Relaxed structures: Fm-3m PbTe(110) on P42/nmc ZrO2(100)

2 cells of PbTe(110) on 3 of ZrO2(100), with [001] along [011]; the film is strained by −2.1% and −4.3% in the plane and +2.9% along its normal. The learned potential PET-MAD placed the film on the substrate, for up to three pairs of terminations. DFT then relaxed up to 6 Å on each side of the interface, with the rest of the substrate held and the rest of the film rigid, and the same atoms of each slab alone.

The interface (66 O, 20 Pb, 20 Te and 33 Zr atoms), relaxed in r2SCAN+rVV10:
139
Lattice="3.5958 5.2012 0 -7.1917 5.2012 0 0 0 56" pbc="T T F"
O -1.799 3.429 6.941
O 1.797 3.429 6.941
O -5.395 6.178 6.886
O -1.799 6.178 6.886
O 1.797 6.178 6.886
O -1.799 8.63 6.941
Zr 0 2.107 7.225
Zr -3.596 7.309 7.225
Zr 0 7.309 7.225
Zr -5.393 4.759 8.491
Zr -1.797 4.759 8.491
Zr 1.799 4.759 8.491
O 0.001 0.749 8.745
O -3.594 5.95 8.745
O 0.001 5.95 8.745
O -3.597 3.389 8.778
O -0.001 3.389 8.778
O -3.597 8.59 8.778
O -5.396 4.185 10.555
O -1.8 4.185 10.555
O 1.796 4.185 10.555
O -1.797 1.598 10.709
Zr 0.003 2.546 10.712
O -5.393 6.799 10.709
O -1.797 6.799 10.709
Zr -3.593 7.747 10.712
Zr 0.003 7.747 10.712
O 0 1.041 12.396
O -3.596 3.642 12.396
O 0 3.642 12.396
Zr -5.394 5.201 12.396
Zr -1.798 5.201 12.396
Zr 1.798 5.201 12.396
O -3.596 6.242 12.396
O 0 6.242 12.396
O -3.596 8.843 12.396
O -1.798 1.56 14.194
Zr -3.596 2.601 14.194
Zr 0 2.601 14.194
O -5.394 4.16 14.194
O -1.798 4.16 14.194
O 1.798 4.16 14.194
O -5.394 6.761 14.194
O -1.798 6.761 14.194
Zr -3.596 7.802 14.194
O 0 1.041 15.992
O -3.596 3.642 15.992
O 0 3.642 15.992
Zr -5.394 5.201 15.992
Zr -1.798 5.201 15.992
Zr 1.798 5.201 15.992
O -3.596 6.242 15.992
O 0 6.242 15.992
O -3.596 8.843 15.992
O -1.798 1.56 17.79
Zr -3.596 2.601 17.79
Zr 0 2.601 17.79
O -5.394 4.16 17.79
O -1.798 4.16 17.79
O 1.798 4.16 17.79
O -5.394 6.761 17.79
O -1.798 6.761 17.79
Zr -3.596 7.802 17.79
O 0 1.041 19.588
O -3.596 3.642 19.588
O 0 3.642 19.588
Zr -5.394 5.201 19.588
Zr -1.798 5.201 19.588
Zr 1.798 5.201 19.588
O -3.596 6.242 19.588
O 0 6.242 19.588
O -3.596 8.843 19.588
O -1.79 1.587 21.279
Zr 0.006 2.553 21.311
O -5.393 6.798 21.329
O -1.801 6.766 21.341
Zr 0.002 7.737 21.286
Zr -3.586 7.773 21.314
O -5.455 4.193 21.404
O -1.768 4.16 21.404
O 1.822 4.186 21.424
O -3.672 3.506 23.123
O 0.066 3.502 23.221
O -3.615 6.034 23.231
O 0.067 6.087 23.174
O -3.573 8.677 23.229
O -0.061 0.888 23.254
Zr -5.428 4.896 23.444
Zr -1.793 4.92 23.364
Zr 1.822 4.904 23.394
Zr -0.015 7.493 24.715
Zr -3.573 7.373 24.824
Zr -0.024 2.316 24.852
O -1.865 3.586 24.875
O -1.748 6.328 24.946
O -5.444 6.369 24.999
O 1.873 3.655 25.066
O -1.733 8.828 25.077
O 1.762 6.322 25.175
Pb 2.211 4.828 27.082
Te -0.299 3.526 27.81
Te -3.477 6.952 27.837
Pb -5.17 4.194 28.072
Pb 1.681 2.609 30.143
Te -3.473 2.699 30.116
Te -7.154 5.204 30.242
Pb -1.707 5.333 30.205
Pb -1.739 1.375 32.532
Pb -5.335 3.976 32.532
Te 0.059 3.976 32.532
Te -3.537 6.576 32.532
Te -3.537 2.675 34.899
Te -7.133 5.276 34.899
Pb -1.739 5.276 34.899
Pb -5.335 7.876 34.899
Pb -1.739 1.375 37.266
Pb -5.335 3.976 37.266
Te 0.059 3.976 37.266
Te -3.537 6.576 37.266
Te -3.537 2.675 39.633
Te -7.133 5.276 39.633
Pb -1.739 5.276 39.633
Pb -5.335 7.876 39.633
Pb -1.739 1.375 42
Pb -5.335 3.976 42
Te 0.059 3.976 42
Te -3.537 6.576 42
Te -3.537 2.675 44.367
Te -7.133 5.276 44.367
Pb -1.739 5.276 44.367
Pb -5.335 7.876 44.367
Te 0.057 3.974 46.838
Te -3.539 6.575 46.838
Pb -1.737 1.375 46.977
Pb -5.333 3.975 46.977
Pb -1.741 5.279 48.964
Pb -5.337 7.879 48.964
Te -3.543 2.667 49.148
Te -7.139 5.267 49.148

The strained slab of Fm-3m PbTe(110) alone (20 Pb and 20 Te atoms), relaxed in r2SCAN+rVV10:
40
Lattice="3.5958 5.2012 0 -7.1917 5.2012 0 0 0 34.56" pbc="T T F"
Te 0.092 3.964 6.571
Te -3.504 6.565 6.571
Pb -1.704 1.366 6.809
Pb -5.299 3.966 6.809
Pb -1.708 5.262 8.758
Pb -5.304 7.862 8.758
Te -3.506 2.66 8.92
Te -7.102 5.261 8.92
Pb -1.712 1.354 11.362
Pb -5.308 3.955 11.362
Te 0.085 3.955 11.362
Te -3.51 6.555 11.362
Te -3.51 2.655 13.729
Te -7.106 5.255 13.729
Pb -1.712 5.255 13.729
Pb -5.308 7.856 13.729
Pb -1.712 1.354 16.097
Pb -5.308 3.955 16.097
Te 0.085 3.955 16.097
Te -3.51 6.555 16.097
Te -3.51 2.655 18.464
Te -7.106 5.255 18.464
Pb -1.712 5.255 18.464
Pb -5.308 7.856 18.464
Pb -1.712 1.354 20.831
Pb -5.308 3.955 20.831
Te 0.085 3.955 20.831
Te -3.51 6.555 20.831
Te -3.51 2.655 23.198
Te -7.106 5.255 23.198
Pb -1.712 5.255 23.198
Pb -5.308 7.856 23.198
Te 0.084 3.953 25.669
Te -3.512 6.554 25.669
Pb -1.711 1.354 25.808
Pb -5.307 3.954 25.808
Pb -1.714 5.258 27.795
Pb -5.31 7.859 27.795
Te -3.516 2.646 27.979
Te -7.112 5.246 27.979
